Relaxed structures: Fm-3m Al(111) on Pm-3m ScPt(111)

19 cells of Al(111) on 7 of ScPt(111), with [3-52] along [2-31]; the film is strained by +0.2% and +0.2% in the plane and +0.0% along its normal. The learned potential PET-MAD placed the film on the substrate, for up to three pairs of terminations. DFT then relaxed up to 6 Å on each side of the interface, with the rest of the substrate held and the rest of the film rigid, and the same atoms of each slab alone.

The interface (Al114Pt49Sc49), relaxed in r2SCAN+rVV10:
212
Lattice="-2.3208 12.0591 0 -9.2831 -8.0394 0 0 0 40.32" pbc="T T F"
Sc -9.282 -5.361 7.436
Sc -6.961 -1.341 7.436
Sc -2.319 -1.341 7.436
Sc -9.282 2.678 7.436
Sc -4.64 2.678 7.436
Sc -6.961 6.698 7.436
Sc -2.319 6.698 7.436
Pt -9.284 -2.684 8.35
Pt -4.642 -2.684 8.35
Pt -6.963 1.336 8.35
Pt -2.322 1.336 8.35
Pt -9.284 5.356 8.35
Pt -4.642 5.356 8.35
Pt -2.322 9.375 8.35
Sc -6.96 -4.023 9.185
Sc -9.281 -0.003 9.185
Sc -4.639 -0.003 9.185
Sc -11.601 4.017 9.185
Sc -6.96 4.017 9.185
Sc -2.318 4.017 9.185
Sc -4.639 8.036 9.185
Pt -9.281 -5.362 10.124
Pt -6.96 -1.343 10.124
Pt -2.319 -1.343 10.124
Pt -9.281 2.677 10.124
Pt -4.64 2.677 10.124
Pt -6.96 6.697 10.124
Pt -2.319 6.697 10.124
Sc -9.281 -2.682 11.108
Sc -4.639 -2.682 11.108
Sc -6.96 1.338 11.108
Sc -2.318 1.338 11.108
Sc -9.281 5.357 11.108
Sc -4.639 5.357 11.108
Sc -2.318 9.377 11.108
Pt -6.962 -4.02 11.99
Pt -9.283 0 11.99
Pt -4.641 0 11.99
Pt 0 0 11.99
Pt -6.962 4.019 11.99
Pt -2.321 4.019 11.99
Pt -4.641 8.039 11.99
Sc -9.283 -5.36 12.955
Sc -6.962 -1.34 12.955
Sc -2.321 -1.34 12.955
Sc -9.283 2.68 12.955
Sc -4.641 2.68 12.955
Sc -6.962 6.699 12.955
Sc -2.321 6.699 12.955
Pt -9.283 -2.68 13.902
Pt -4.641 -2.68 13.902
Pt -6.962 1.34 13.902
Pt -2.321 1.34 13.902
Pt -9.283 5.36 13.902
Pt -4.641 5.36 13.902
Pt -2.321 9.379 13.902
Sc -4.641 8.019 14.758
Sc -9.288 -7.978 14.882
Sc -7.007 -4.014 14.861
Sc -9.251 -0.041 14.863
Sc -4.682 -0.03 14.875
Sc -6.954 4.04 14.881
Sc -2.266 3.988 14.872
Pt -9.234 2.685 15.673
Pt -2.313 -1.333 15.782
Pt -4.691 2.63 15.793
Pt -2.272 6.663 15.824
Pt -6.954 6.664 15.864
Pt -9.318 -5.342 16.11
Pt -7.006 -1.27 16.067
Sc -2.325 9.376 16.643
Sc -4.684 -2.723 16.68
Sc -2.357 1.323 16.749
Sc -7.001 1.38 16.735
Sc -4.591 5.295 16.681
Sc -9.273 5.437 16.723
Sc -9.252 -2.678 16.837
Pt -4.602 7.995 17.354
Pt -4.578 -0.165 17.605
Pt -6.938 -4.054 17.651
Pt -9.383 -0.038 17.657
Pt -0.232 -0.037 17.677
Pt -2.254 4.046 17.673
Pt -6.909 4.15 17.66
Sc -9.344 2.896 18.393
Sc -4.662 2.404 18.599
Sc -2.405 -1.677 18.716
Sc -6.67 6.749 18.747
Sc -2.525 6.794 18.761
Sc -9.29 -5.451 18.889
Sc -6.957 -0.969 18.871
Pt -4.93 -2.678 19.438
Pt -4.551 4.95 19.404
Pt -2.12 9.536 19.383
Pt -2.481 0.914 19.599
Pt -7.183 2.001 19.566
Pt -8.966 5.454 19.557
Pt -9.425 -2.446 19.665
Al -6.977 -3.936 20.17
Al -9.331 0.373 20.181
Al -2.42 3.887 20.195
Al -2.306 11.883 20.214
Al -5.778 3.593 21.186
Al -8.597 3.42 21.269
Al -4.187 1.296 21.431
Al -4.471 6.259 21.44
Al -5.997 8.509 21.393
Al -3.24 8.75 21.41
Al -5.299 -1.32 21.493
Al -7.371 5.982 21.519
Al -7.906 -6.253 21.615
Al -9.358 -3.995 21.629
Al -8.068 -1.59 21.626
Al -2.483 -0.906 21.558
Al -6.931 0.835 21.626
Al -1.331 1.705 21.621
Al -1.649 6.369 21.602
Al -5.193 -2.892 23.742
Al -8.415 1.779 23.732
Al -5.583 2.025 23.74
Al -9.969 4.06 23.707
Al -7.16 4.289 23.669
Al -4.37 4.541 23.7
Al -1.916 9.618 23.73
Al -6.44 -5.399 23.791
Al -8.005 -3.102 23.828
Al -9.601 -0.713 23.77
Al -3.989 -0.322 23.784
Al -1.138 -0.116 23.777
Al -2.819 2.225 23.79
Al -1.596 4.73 23.787
Al -5.954 6.867 23.751
Al -3.139 7.089 23.774
Al -4.708 9.415 23.753
Al -9.26 -5.615 23.87
Al -6.777 -0.587 23.861
Al -9.121 -7.252 26.069
Al -7.9 -4.713 26.069
Al -9.488 -2.386 26.069
Al -6.678 -2.174 26.069
Al -3.869 -1.963 26.069
Al -8.266 0.153 26.069
Al -5.457 0.365 26.069
Al -2.647 0.576 26.069
Al -9.854 2.48 26.069
Al -7.045 2.692 26.069
Al -4.235 2.903 26.069
Al -1.426 3.115 26.069
Al -8.633 5.019 26.069
Al -5.823 5.231 26.069
Al -3.014 5.442 26.069
Al -7.411 7.558 26.069
Al -4.602 7.769 26.069
Al -1.792 7.981 26.069
Al -3.38 10.308 26.069
Al -7.778 -6.335 28.366
Al -9.365 -4.008 28.366
Al -6.556 -3.796 28.366
Al -8.144 -1.469 28.366
Al -5.335 -1.257 28.366
Al -2.525 -1.046 28.366
Al -9.732 0.858 28.366
Al -6.923 1.07 28.366
Al -4.113 1.281 28.366
Al -1.304 1.493 28.366
Al -11.32 3.185 28.366
Al -8.51 3.397 28.366
Al -5.701 3.609 28.366
Al -2.892 3.82 28.366
Al -7.289 5.936 28.366
Al -4.48 6.147 28.366
Al -1.67 6.359 28.366
Al -6.068 8.475 28.366
Al -3.258 8.686 28.366
Al -9.239 -5.63 30.66
Al -6.429 -5.418 30.66
Al -8.017 -3.091 30.66
Al -5.208 -2.88 30.66
Al -9.605 -0.764 30.66
Al -6.796 -0.553 30.66
Al -3.986 -0.341 30.66
Al -1.177 -0.129 30.66
Al -8.384 1.775 30.66
Al -5.574 1.986 30.66
Al -2.765 2.198 30.66
Al -9.972 4.102 30.66
Al -7.162 4.313 30.66
Al -4.353 4.525 30.66
Al -1.543 4.737 30.66
Al -5.941 6.852 30.66
Al -3.131 7.064 30.66
Al -4.719 9.391 30.66
Al -1.91 9.602 30.66
Al -9.113 -7.257 32.976
Al -7.892 -4.719 32.976
Al -9.48 -2.391 32.976
Al -6.67 -2.18 32.976
Al -3.861 -1.968 32.976
Al -8.258 0.147 32.976
Al -5.449 0.359 32.976
Al -2.64 0.57 32.976
Al -9.846 2.475 32.976
Al -7.037 2.686 32.976
Al -4.228 2.898 32.976
Al -1.418 3.109 32.976
Al -8.625 5.013 32.976
Al -5.815 5.225 32.976
Al -3.006 5.436 32.976
Al -7.403 7.552 32.976
Al -4.594 7.764 32.976
Al -1.785 7.975 32.976
Al -3.372 10.302 32.976

The strained slab of Fm-3m Al(111) alone (Al114), relaxed in r2SCAN+rVV10:
114
Lattice="-2.3208 12.0591 0 -9.2831 -8.0394 0 0 0 25.6" pbc="T T F"
Al -7.801 -6.348 7.004
Al -9.389 -4.021 7.004
Al -6.58 -3.809 7.004
Al -8.168 -1.482 7.004
Al -5.359 -1.271 7.004
Al -2.549 -1.059 7.004
Al -9.756 0.845 7.004
Al -6.946 1.056 7.004
Al -4.137 1.268 7.004
Al -1.328 1.479 7.004
Al -11.344 3.172 7.004
Al -8.534 3.384 7.004
Al -5.725 3.595 7.004
Al -2.916 3.807 7.004
Al -7.313 5.922 7.004
Al -4.503 6.134 7.004
Al -1.694 6.345 7.004
Al -6.091 8.461 7.004
Al -3.282 8.673 7.004
Al -9.256 -5.636 9.353
Al -6.446 -5.425 9.353
Al -8.034 -3.097 9.353
Al -5.225 -2.886 9.353
Al -9.622 -0.77 9.353
Al -6.813 -0.559 9.353
Al -4.003 -0.347 9.353
Al -1.194 -0.136 9.353
Al -8.401 1.769 9.353
Al -5.591 1.98 9.353
Al -2.782 2.192 9.353
Al -9.988 4.096 9.353
Al -7.179 4.307 9.353
Al -4.37 4.519 9.353
Al -1.56 4.73 9.353
Al -5.958 6.846 9.353
Al -3.148 7.058 9.353
Al -4.736 9.385 9.353
Al -1.927 9.596 9.353
Al -9.126 -7.255 11.651
Al -7.905 -4.716 11.651
Al -9.493 -2.389 11.651
Al -6.683 -2.177 11.651
Al -3.874 -1.966 11.651
Al -8.271 0.15 11.651
Al -5.462 0.362 11.651
Al -2.652 0.573 11.651
Al -9.859 2.477 11.651
Al -7.05 2.689 11.651
Al -4.24 2.9 11.651
Al -1.431 3.112 11.651
Al -8.638 5.016 11.651
Al -5.828 5.227 11.651
Al -3.019 5.439 11.651
Al -7.416 7.555 11.651
Al -4.607 7.766 11.651
Al -1.798 7.978 11.651
Al -3.385 10.305 11.651
Al -7.783 -6.338 13.948
Al -9.37 -4.011 13.948
Al -6.561 -3.799 13.948
Al -8.149 -1.472 13.948
Al -5.34 -1.26 13.948
Al -2.53 -1.049 13.948
Al -9.737 0.855 13.948
Al -6.928 1.067 13.948
Al -4.118 1.278 13.948
Al -1.309 1.49 13.948
Al -11.325 3.182 13.948
Al -8.515 3.394 13.948
Al -5.706 3.605 13.948
Al -2.897 3.817 13.948
Al -7.294 5.933 13.948
Al -4.485 6.144 13.948
Al -1.675 6.356 13.948
Al -6.073 8.471 13.948
Al -3.263 8.683 13.948
Al -9.244 -5.633 16.242
Al -6.434 -5.421 16.242
Al -8.022 -3.094 16.242
Al -5.213 -2.883 16.242
Al -9.61 -0.767 16.242
Al -6.801 -0.556 16.242
Al -3.991 -0.344 16.242
Al -1.182 -0.133 16.242
Al -8.389 1.772 16.242
Al -5.579 1.983 16.242
Al -2.77 2.195 16.242
Al -9.976 4.099 16.242
Al -7.167 4.31 16.242
Al -4.358 4.522 16.242
Al -1.548 4.734 16.242
Al -5.946 6.849 16.242
Al -3.136 7.061 16.242
Al -4.724 9.388 16.242
Al -1.915 9.599 16.242
Al -9.118 -7.26 18.558
Al -7.897 -4.722 18.558
Al -9.485 -2.394 18.558
Al -6.676 -2.183 18.558
Al -3.866 -1.971 18.558
Al -8.263 0.144 18.558
Al -5.454 0.356 18.558
Al -2.645 0.567 18.558
Al -9.851 2.471 18.558
Al -7.042 2.683 18.558
Al -4.233 2.895 18.558
Al -1.423 3.106 18.558
Al -8.63 5.01 18.558
Al -5.821 5.222 18.558
Al -3.011 5.433 18.558
Al -7.408 7.549 18.558
Al -4.599 7.761 18.558
Al -1.79 7.972 18.558
Al -3.377 10.299 18.558

The interface (Al114Pt49Sc49), relaxed in r2SCAN+rVV10:
212
Lattice="-2.3208 12.0591 0 -9.2831 -8.0394 0 0 0 40.32" pbc="T T F"
Pt -9.286 -2.686 7.333
Pt -4.644 -2.686 7.333
Pt -6.965 1.334 7.333
Pt -2.324 1.334 7.333
Pt -9.286 5.353 7.333
Pt -4.644 5.353 7.333
Pt -2.324 9.373 7.333
Sc -6.967 -4.026 7.789
Sc -9.287 -0.006 7.789
Sc -4.646 -0.006 7.789
Sc -6.967 4.014 7.789
Sc -2.325 4.014 7.789
Sc -4.646 8.033 7.789
Sc -2.325 12.053 7.789
Pt -9.289 -5.364 8.985
Pt -6.968 -1.345 8.985
Pt -2.327 -1.345 8.985
Pt -9.289 2.675 8.985
Pt -4.647 2.675 8.985
Pt -6.968 6.695 8.985
Pt -2.327 6.695 8.985
Sc -9.288 -2.683 9.823
Sc -4.646 -2.683 9.823
Sc -6.967 1.336 9.823
Sc -2.326 1.336 9.823
Sc -9.288 5.356 9.823
Sc -4.646 5.356 9.823
Sc -2.326 9.376 9.823
Pt -6.968 -4.021 10.688
Pt -9.288 -0.001 10.688
Pt -4.647 -0.001 10.688
Pt -0.005 -0.001 10.688
Pt -6.968 4.019 10.688
Pt -2.326 4.019 10.688
Pt -4.647 8.038 10.688
Sc -9.286 -5.362 11.702
Sc -6.965 -1.342 11.702
Sc -2.323 -1.342 11.702
Sc -9.286 2.678 11.702
Sc -4.644 2.678 11.702
Sc -6.965 6.697 11.702
Sc -2.323 6.697 11.702
Pt -9.283 -2.68 12.628
Pt -4.641 -2.68 12.628
Pt -6.962 1.34 12.628
Pt -2.321 1.34 12.628
Pt -9.283 5.36 12.628
Pt -4.641 5.36 12.628
Pt -2.321 9.379 12.628
Sc -6.962 -4.02 13.575
Sc -9.283 0 13.575
Sc -4.641 0 13.575
Sc 0 0 13.575
Sc -6.962 4.02 13.575
Sc -2.321 4.02 13.575
Sc -4.641 8.039 13.575
Pt -2.319 -1.344 14.423
Pt -9.166 -5.406 14.565
Pt -6.97 -1.228 14.564
Pt -9.28 2.687 14.6
Pt -4.648 2.675 14.611
Pt -2.407 6.632 14.564
Pt -6.946 6.692 14.607
Sc -9.284 -2.68 15.363
Sc -4.681 -2.675 15.389
Sc -2.296 1.375 15.387
Sc -2.307 9.346 15.393
Sc -6.988 1.393 15.547
Sc -4.676 5.315 15.558
Sc -9.227 5.352 15.561
Pt -6.966 4.017 16.347
Pt -6.901 -3.978 16.371
Pt -9.358 0.031 16.369
Pt -4.637 0.08 16.363
Pt -2.317 3.949 16.37
Pt -11.544 3.98 16.362
Pt -4.715 8.005 16.371
Sc -2.324 -1.335 17.103
Sc -9.156 -5.438 17.369
Sc -6.958 -1.17 17.366
Sc -2.464 6.63 17.369
Sc -9.213 2.696 17.547
Sc -4.695 2.718 17.539
Sc -6.977 6.64 17.544
Pt -9.284 -2.675 17.932
Pt -4.66 -2.711 18.087
Pt -2.356 1.374 18.088
Pt -2.279 9.391 18.095
Sc -7.093 -3.802 19.128
Sc -9.396 -0.217 19.136
Sc -4.442 -0.194 19.122
Sc -0.275 -0.073 19.111
Sc -2.081 4.042 19.132
Sc -4.576 8.329 19.12
Pt -6.911 1.166 19.236
Sc -6.961 4.028 19.223
Pt -9.47 5.412 19.219
Pt -4.516 5.526 19.23
Al -4.761 -2.987 20.718
Al -2.527 1.619 20.715
Al -1.974 9.447 20.729
Al -8.997 -5.655 20.766
Al -6.838 -0.904 20.833
Al -2.758 6.602 20.826
Al -9.75 3.892 21.241
Al -8.36 1.554 21.313
Al -5.454 1.681 21.261
Al -4.141 4.07 21.307
Al -8.427 6.456 21.319
Al -5.703 6.515 21.257
Al -7.761 -3.304 21.777
Al -9.521 -1.036 21.784
Al -3.814 -0.626 21.786
Al -0.983 -0.369 21.782
Al -1.32 4.349 21.782
Al -4.498 9.117 21.777
Al -6.971 4.038 21.905
Al -6.723 0.752 23.651
Al -9.916 5.427 23.661
Al -4.28 5.852 23.654
Al -9.157 -4.338 23.924
Al -6.339 -4.123 23.884
Al -7.933 -1.736 23.927
Al -5.176 -1.621 23.86
Al -9.53 0.603 23.881
Al -3.931 1.012 23.874
Al -1.137 1.266 23.87
Al -11.105 2.884 23.864
Al -8.364 3.073 23.887
Al -5.469 3.277 23.893
Al -2.737 3.518 23.888
Al -7.095 5.696 23.897
Al -1.517 6.059 23.933
Al -5.88 8.153 23.857
Al -2.997 8.376 23.859
Al -2.329 -1.334 23.963
Al -8.937 -7.538 26.169
Al -7.716 -4.999 26.169
Al -9.304 -2.672 26.169
Al -6.495 -2.46 26.169
Al -3.685 -2.249 26.169
Al -8.082 -0.133 26.169
Al -5.273 0.079 26.169
Al -2.464 0.29 26.169
Al -9.67 2.194 26.169
Al -6.861 2.406 26.169
Al -4.052 2.617 26.169
Al -1.242 2.829 26.169
Al -8.449 4.733 26.169
Al -5.639 4.945 26.169
Al -2.83 5.156 26.169
Al -7.227 7.272 26.169
Al -4.418 7.483 26.169
Al -1.609 7.695 26.169
Al -3.197 10.022 26.169
Al -9.06 -5.916 28.466
Al -7.838 -3.377 28.466
Al -5.029 -3.165 28.466
Al -9.426 -1.05 28.466
Al -6.617 -0.838 28.466
Al -3.807 -0.627 28.466
Al -0.998 -0.415 28.466
Al -11.014 1.277 28.466
Al -8.205 1.489 28.466
Al -5.395 1.701 28.466
Al -2.586 1.912 28.466
Al -9.793 3.816 28.466
Al -6.983 4.028 28.466
Al -4.174 4.239 28.466
Al -1.364 4.451 28.466
Al -8.571 6.355 28.466
Al -5.762 6.567 28.466
Al -2.952 6.778 28.466
Al -4.54 9.105 28.466
Al -9.18 -4.298 30.76
Al -6.37 -4.086 30.76
Al -7.958 -1.759 30.76
Al -5.149 -1.548 30.76
Al -2.34 -1.336 30.76
Al -9.546 0.568 30.76
Al -6.737 0.78 30.76
Al -3.927 0.991 30.76
Al -1.118 1.203 30.76
Al -11.134 2.895 30.76
Al -8.325 3.107 30.76
Al -5.515 3.318 30.76
Al -2.706 3.53 30.76
Al -9.913 5.434 30.76
Al -7.103 5.645 30.76
Al -4.294 5.857 30.76
Al -1.484 6.069 30.76
Al -5.882 8.184 30.76
Al -3.072 8.396 30.76
Al -8.938 -7.547 33.076
Al -7.717 -5.008 33.076
Al -9.305 -2.681 33.076
Al -6.496 -2.47 33.076
Al -3.686 -2.258 33.076
Al -8.084 -0.143 33.076
Al -5.274 0.069 33.076
Al -2.465 0.281 33.076
Al -9.671 2.185 33.076
Al -6.862 2.396 33.076
Al -4.053 2.608 33.076
Al -1.243 2.819 33.076
Al -8.45 4.723 33.076
Al -5.64 4.935 33.076
Al -2.831 5.146 33.076
Al -7.228 7.262 33.076
Al -4.419 7.474 33.076
Al -1.61 7.685 33.076
Al -3.198 10.012 33.076
